Relaxed structures from a DFT study of C2H4 adsorbed on bare Ru(0001)

They can include metastable forms and reference structures, such as a clean host or a free molecule. Learned potentials proposed many of the starting structures, and made any amorphous part.

A slab (C2H4Ru64), relaxed in r2SCAN+rVV10 with the first 32 atoms held:
70
Lattice="10.788 0 0 -5.394 9.3427 0 0 0 27" pbc="T T F"
Ru 0 1.557 5
Ru 2.697 1.557 5
Ru 5.394 1.557 5
Ru 8.091 1.557 5
Ru -1.349 3.893 5
Ru 1.349 3.893 5
Ru 4.045 3.893 5
Ru 6.743 3.893 5
Ru -2.697 6.229 5
Ru 0 6.229 5
Ru 2.697 6.229 5
Ru 5.394 6.229 5
Ru -4.045 8.564 5
Ru -1.349 8.564 5
Ru 1.349 8.564 5
Ru 4.045 8.564 5
Ru 1.349 0.779 7.126
Ru 4.045 0.779 7.126
Ru 6.743 0.779 7.126
Ru 9.44 0.779 7.126
Ru 0 3.114 7.126
Ru 2.697 3.114 7.126
Ru 5.394 3.114 7.126
Ru 8.091 3.114 7.126
Ru -1.349 5.45 7.126
Ru 1.349 5.45 7.126
Ru 4.045 5.45 7.126
Ru 6.743 5.45 7.126
Ru -2.697 7.786 7.126
Ru 0 7.786 7.126
Ru 2.697 7.786 7.126
Ru 5.394 7.786 7.126
Ru 0.001 1.552 9.246
Ru 5.402 1.55 9.23
Ru 1.354 3.895 9.247
Ru 4.057 3.89 9.244
Ru 2.705 6.223 9.241
Ru 5.401 6.224 9.248
Ru -4.038 8.556 9.244
Ru -1.338 8.56 9.23
Ru 1.351 8.563 9.242
Ru 4.054 8.56 9.241
Ru 2.713 1.548 9.252
Ru 8.101 1.55 9.251
Ru -1.336 3.886 9.253
Ru 6.752 3.889 9.256
Ru -2.689 6.223 9.256
Ru 0.011 6.224 9.251
Ru 1.334 0.748 11.324
Ru 6.753 0.769 11.289
Ru 9.423 0.776 11.293
Ru -0.017 3.124 11.293
Ru 2.717 3.142 11.325
Ru 5.424 3.123 11.284
Ru 8.107 3.111 11.297
Ru -1.338 5.438 11.297
Ru 6.746 5.448 11.294
Ru 1.342 5.465 11.293
Ru 4.055 5.471 11.29
Ru -2.689 7.755 11.284
Ru 0.013 7.781 11.289
Ru 2.698 7.785 11.295
Ru 5.38 7.767 11.29
Ru 3.996 0.806 11.403
C 2.757 0.68 13.192
C 3.485 1.934 13.195
H 1.626 0.804 13.263
H 2.817 2.855 13.267
H -2.341 9.208 13.848
H 4.338 2.077 13.853

A slab (C2H4Ru64), relaxed in r2SCAN+rVV10 with the first 32 atoms held:
70
Lattice="10.788 0 0 -5.394 9.3427 0 0 0 27" pbc="T T F"
Ru 0 1.557 5
Ru 2.697 1.557 5
Ru 5.394 1.557 5
Ru 8.091 1.557 5
Ru -1.349 3.893 5
Ru 1.349 3.893 5
Ru 4.045 3.893 5
Ru 6.743 3.893 5
Ru -2.697 6.229 5
Ru 0 6.229 5
Ru 2.697 6.229 5
Ru 5.394 6.229 5
Ru -4.045 8.564 5
Ru -1.349 8.564 5
Ru 1.349 8.564 5
Ru 4.045 8.564 5
Ru 1.349 0.779 7.126
Ru 4.045 0.779 7.126
Ru 6.743 0.779 7.126
Ru 9.44 0.779 7.126
Ru 0 3.114 7.126
Ru 2.697 3.114 7.126
Ru 5.394 3.114 7.126
Ru 8.091 3.114 7.126
Ru -1.349 5.45 7.126
Ru 1.349 5.45 7.126
Ru 4.045 5.45 7.126
Ru 6.743 5.45 7.126
Ru -2.697 7.786 7.126
Ru 0 7.786 7.126
Ru 2.697 7.786 7.126
Ru 5.394 7.786 7.126
Ru 5.406 1.553 9.248
Ru 8.102 1.551 9.242
Ru -1.332 3.891 9.241
Ru 1.352 3.887 9.231
Ru 4.055 3.885 9.243
Ru 6.751 3.889 9.243
Ru 0.008 6.221 9.23
Ru 5.41 6.225 9.25
Ru 1.355 8.561 9.242
Ru 4.06 8.565 9.248
Ru 0.007 1.554 9.252
Ru 2.707 1.55 9.258
Ru -2.688 6.221 9.252
Ru 2.698 6.22 9.25
Ru -4.04 8.557 9.251
Ru -1.339 8.56 9.258
Ru 1.351 0.767 11.298
Ru 4.053 0.777 11.296
Ru 6.743 0.799 11.29
Ru 9.454 0.795 11.292
Ru -0.003 3.11 11.293
Ru 2.693 3.084 11.282
Ru 5.416 3.096 11.289
Ru 8.095 3.114 11.295
Ru -1.351 5.439 11.291
Ru 4.068 5.422 11.322
Ru 6.769 5.447 11.292
Ru -2.701 7.782 11.297
Ru -0.019 7.79 11.285
Ru 2.694 7.812 11.324
Ru 5.421 7.797 11.294
Ru 1.411 5.481 11.401
C 2.631 5.355 13.199
C 1.908 6.612 13.198
H 3.76 5.473 13.271
H 2.58 7.528 13.267
H 2.328 4.541 13.853
H 1.055 6.761 13.855

A slab (C2H4Ru64), relaxed in r2SCAN+rVV10 with the first 32 atoms held:
70
Lattice="10.788 0 0 -5.394 9.3427 0 0 0 27" pbc="T T F"
Ru 0 1.557 5
Ru 2.697 1.557 5
Ru 5.394 1.557 5
Ru 8.091 1.557 5
Ru -1.349 3.893 5
Ru 1.349 3.893 5
Ru 4.045 3.893 5
Ru 6.743 3.893 5
Ru -2.697 6.229 5
Ru 0 6.229 5
Ru 2.697 6.229 5
Ru 5.394 6.229 5
Ru -4.045 8.564 5
Ru -1.349 8.564 5
Ru 1.349 8.564 5
Ru 4.045 8.564 5
Ru 1.349 0.779 7.126
Ru 4.045 0.779 7.126
Ru 6.743 0.779 7.126
Ru 9.44 0.779 7.126
Ru 0 3.114 7.126
Ru 2.697 3.114 7.126
Ru 5.394 3.114 7.126
Ru 8.091 3.114 7.126
Ru -1.349 5.45 7.126
Ru 1.349 5.45 7.126
Ru 4.045 5.45 7.126
Ru 6.743 5.45 7.126
Ru -2.697 7.786 7.126
Ru 0 7.786 7.126
Ru 2.697 7.786 7.126
Ru 5.394 7.786 7.126
Ru 0.003 1.557 9.242
Ru 2.706 1.55 9.245
Ru 5.409 1.556 9.241
Ru 8.098 1.553 9.24
Ru -1.339 3.89 9.235
Ru 1.358 3.888 9.248
Ru 4.054 3.886 9.248
Ru 6.75 3.89 9.235
Ru -2.688 6.23 9.242
Ru -4.036 8.557 9.247
Ru -1.34 8.557 9.245
Ru 0.015 6.228 9.255
Ru 2.706 6.222 9.252
Ru 5.397 6.228 9.254
Ru 1.353 8.562 9.257
Ru 4.059 8.561 9.258
Ru 1.35 0.777 11.293
Ru 4.05 0.778 11.293
Ru 6.744 0.763 11.293
Ru 9.445 0.764 11.292
Ru 0.042 3.099 11.285
Ru 2.701 3.11 11.297
Ru 5.358 3.096 11.287
Ru 1.365 5.444 11.295
Ru 4.039 5.445 11.295
Ru -1.331 5.462 11.318
Ru 6.737 5.46 11.319
Ru -2.692 7.821 11.295
Ru 0.003 7.787 11.296
Ru 2.703 7.783 11.299
Ru 5.4 7.785 11.297
Ru 8.098 3.116 11.378
C 8.083 4.547 13.061
H -1.789 5.14 13.331
H 7.163 5.138 13.325
C 8.084 3.172 13.518
H 7.17 2.782 13.955
H 8.995 2.788 13.966

A slab (C2H4Ru64), relaxed in rev-vdW-DF2 with the first 32 atoms held:
70
Lattice="10.8452 0 0 -5.4226 9.3922 0 0 0 27.1431" pbc="T T F"
Ru 0 1.565 5.026
Ru 2.711 1.565 5.026
Ru 5.423 1.565 5.026
Ru 8.134 1.565 5.026
Ru -1.356 3.914 5.026
Ru 1.356 3.914 5.026
Ru 4.066 3.914 5.026
Ru 6.779 3.914 5.026
Ru -2.711 6.262 5.026
Ru 0 6.262 5.026
Ru 2.711 6.262 5.026
Ru 5.423 6.262 5.026
Ru -4.066 8.609 5.026
Ru -1.356 8.609 5.026
Ru 1.356 8.609 5.026
Ru 4.066 8.609 5.026
Ru 1.356 0.783 7.164
Ru 4.066 0.783 7.164
Ru 6.779 0.783 7.164
Ru 9.49 0.783 7.164
Ru 0 3.131 7.164
Ru 2.711 3.131 7.164
Ru 5.423 3.131 7.164
Ru 8.134 3.131 7.164
Ru -1.356 5.479 7.164
Ru 1.356 5.479 7.164
Ru 4.066 5.479 7.164
Ru 6.779 5.479 7.164
Ru -2.711 7.827 7.164
Ru 0 7.827 7.164
Ru 2.711 7.827 7.164
Ru 5.423 7.827 7.164
Ru 0 1.562 9.294
Ru 2.725 1.558 9.3
Ru 5.43 1.56 9.279
Ru 8.142 1.559 9.299
Ru -1.344 3.907 9.3
Ru 1.358 3.916 9.293
Ru 4.077 3.912 9.292
Ru 6.785 3.91 9.302
Ru -2.705 6.258 9.302
Ru 0.01 6.258 9.299
Ru 2.718 6.257 9.289
Ru 5.428 6.259 9.296
Ru -4.06 8.602 9.292
Ru -1.347 8.607 9.28
Ru 1.357 8.609 9.289
Ru 4.074 8.606 9.289
Ru 5.453 3.141 11.344
Ru -2.704 7.795 11.344
Ru 1.339 0.753 11.385
Ru 6.786 0.775 11.35
Ru 9.474 0.78 11.354
Ru -0.016 3.14 11.354
Ru 8.148 3.128 11.357
Ru 2.729 3.16 11.385
Ru -1.347 5.468 11.357
Ru 1.35 5.494 11.354
Ru 4.074 5.5 11.351
Ru 6.781 5.477 11.354
Ru 0.011 7.824 11.35
Ru 2.711 7.827 11.356
Ru 5.409 7.811 11.351
Ru 4.019 0.811 11.457
C 2.77 0.696 13.257
H 1.631 0.813 13.338
C 3.493 1.957 13.253
H 2.816 2.881 13.333
H 4.354 2.107 13.914
H -2.346 9.269 13.917

A slab (C2H4Ru64), relaxed in vdW-DF2 with the first 32 atoms held:
70
Lattice="11.1785 0 0 -5.5893 9.6809 0 0 0 27.9774" pbc="T T F"
Ru 0 1.613 5.181
Ru 2.795 1.613 5.181
Ru 5.589 1.613 5.181
Ru 8.384 1.613 5.181
Ru -1.398 4.034 5.181
Ru 1.398 4.034 5.181
Ru 4.191 4.034 5.181
Ru 6.987 4.034 5.181
Ru -2.795 6.455 5.181
Ru 0 6.455 5.181
Ru 2.795 6.455 5.181
Ru 5.589 6.455 5.181
Ru -4.191 8.874 5.181
Ru -1.398 8.874 5.181
Ru 1.398 8.874 5.181
Ru 4.191 8.874 5.181
Ru 1.398 0.807 7.384
Ru 4.191 0.807 7.384
Ru 6.987 0.807 7.384
Ru 9.782 0.807 7.384
Ru 0 3.227 7.384
Ru 2.795 3.227 7.384
Ru 5.589 3.227 7.384
Ru 8.384 3.227 7.384
Ru -1.398 5.647 7.384
Ru 1.398 5.647 7.384
Ru 4.191 5.647 7.384
Ru 6.987 5.647 7.384
Ru -2.795 8.068 7.384
Ru 0 8.068 7.384
Ru 2.795 8.068 7.384
Ru 5.589 8.068 7.384
Ru 0.004 1.607 9.589
Ru 2.812 1.601 9.589
Ru 5.591 1.608 9.563
Ru 8.389 1.607 9.587
Ru -1.394 4.029 9.578
Ru 1.402 4.033 9.582
Ru 4.196 4.024 9.571
Ru 6.99 4.03 9.587
Ru -2.79 6.45 9.589
Ru 0.006 6.449 9.581
Ru 2.801 6.45 9.578
Ru 5.592 6.452 9.576
Ru -4.187 8.871 9.571
Ru -1.395 8.883 9.588
Ru 1.396 8.873 9.572
Ru 4.198 8.868 9.578
Ru 1.37 0.818 11.693
Ru 7.003 0.808 11.69
Ru 9.775 0.797 11.705
Ru 0.003 3.223 11.701
Ru 5.604 3.239 11.693
Ru 8.386 3.226 11.704
Ru 2.777 3.255 11.692
Ru -1.397 5.644 11.703
Ru 1.403 5.649 11.705
Ru 4.19 5.641 11.702
Ru 6.98 5.642 11.702
Ru -2.797 8.031 11.694
Ru 0.018 8.034 11.691
Ru 2.792 8.066 11.7
Ru 5.589 8.066 11.703
Ru 4.165 0.786 11.894
C 3.543 0.445 14.126
C 4.769 1.125 14.131
H 5.687 0.59 14.343
H 2.626 0.982 14.334
H 4.799 2.188 14.339
H -2.077 9.064 14.336

A slab (C2H4Ru64), relaxed in RPBE with the first 32 atoms held:
70
Lattice="10.939 0 0 -5.4695 9.4735 0 0 0 27.378" pbc="T T F"
Ru 0 1.579 5.07
Ru 2.735 1.579 5.07
Ru 5.47 1.579 5.07
Ru 8.204 1.579 5.07
Ru -1.368 3.947 5.07
Ru 1.368 3.947 5.07
Ru 4.102 3.947 5.07
Ru 6.837 3.947 5.07
Ru -2.735 6.316 5.07
Ru 0 6.316 5.07
Ru 2.735 6.316 5.07
Ru 5.469 6.316 5.07
Ru -4.102 8.684 5.07
Ru -1.368 8.684 5.07
Ru 1.368 8.684 5.07
Ru 4.102 8.684 5.07
Ru 1.368 0.79 7.226
Ru 4.102 0.79 7.226
Ru 6.837 0.79 7.226
Ru 9.572 0.79 7.226
Ru 0 3.158 7.226
Ru 2.735 3.158 7.226
Ru 5.469 3.158 7.226
Ru 8.204 3.158 7.226
Ru -1.368 5.526 7.226
Ru 1.368 5.526 7.226
Ru 4.102 5.526 7.226
Ru 6.837 5.526 7.226
Ru -2.735 7.895 7.226
Ru 0 7.895 7.226
Ru 2.735 7.895 7.226
Ru 5.47 7.895 7.226
Ru 0 1.574 9.378
Ru 2.751 1.57 9.386
Ru 5.475 1.572 9.36
Ru 8.213 1.572 9.38
Ru -1.355 3.94 9.381
Ru 1.372 3.95 9.378
Ru 4.112 3.945 9.372
Ru 6.845 3.944 9.383
Ru -2.728 6.311 9.383
Ru 0.01 6.312 9.379
Ru 2.741 6.312 9.37
Ru 5.475 6.313 9.375
Ru -4.095 8.677 9.372
Ru -1.359 8.682 9.36
Ru 1.368 8.684 9.37
Ru 4.109 8.681 9.37
Ru 6.847 0.781 11.444
Ru 9.552 0.786 11.449
Ru -0.018 3.168 11.448
Ru 5.502 3.168 11.435
Ru 1.36 5.545 11.449
Ru 4.109 5.547 11.444
Ru 6.839 5.525 11.447
Ru -2.728 7.862 11.435
Ru 0.012 7.89 11.443
Ru 2.734 7.895 11.45
Ru 5.455 7.878 11.444
Ru 1.35 0.759 11.477
Ru 2.753 3.187 11.478
Ru 8.219 3.156 11.451
Ru -1.359 5.515 11.451
Ru 4.041 0.825 11.576
C 2.811 0.69 13.403
C 3.542 1.951 13.405
H 1.681 0.803 13.474
H 2.883 2.875 13.477
H -2.345 9.339 14.049
H 4.413 2.087 14.051
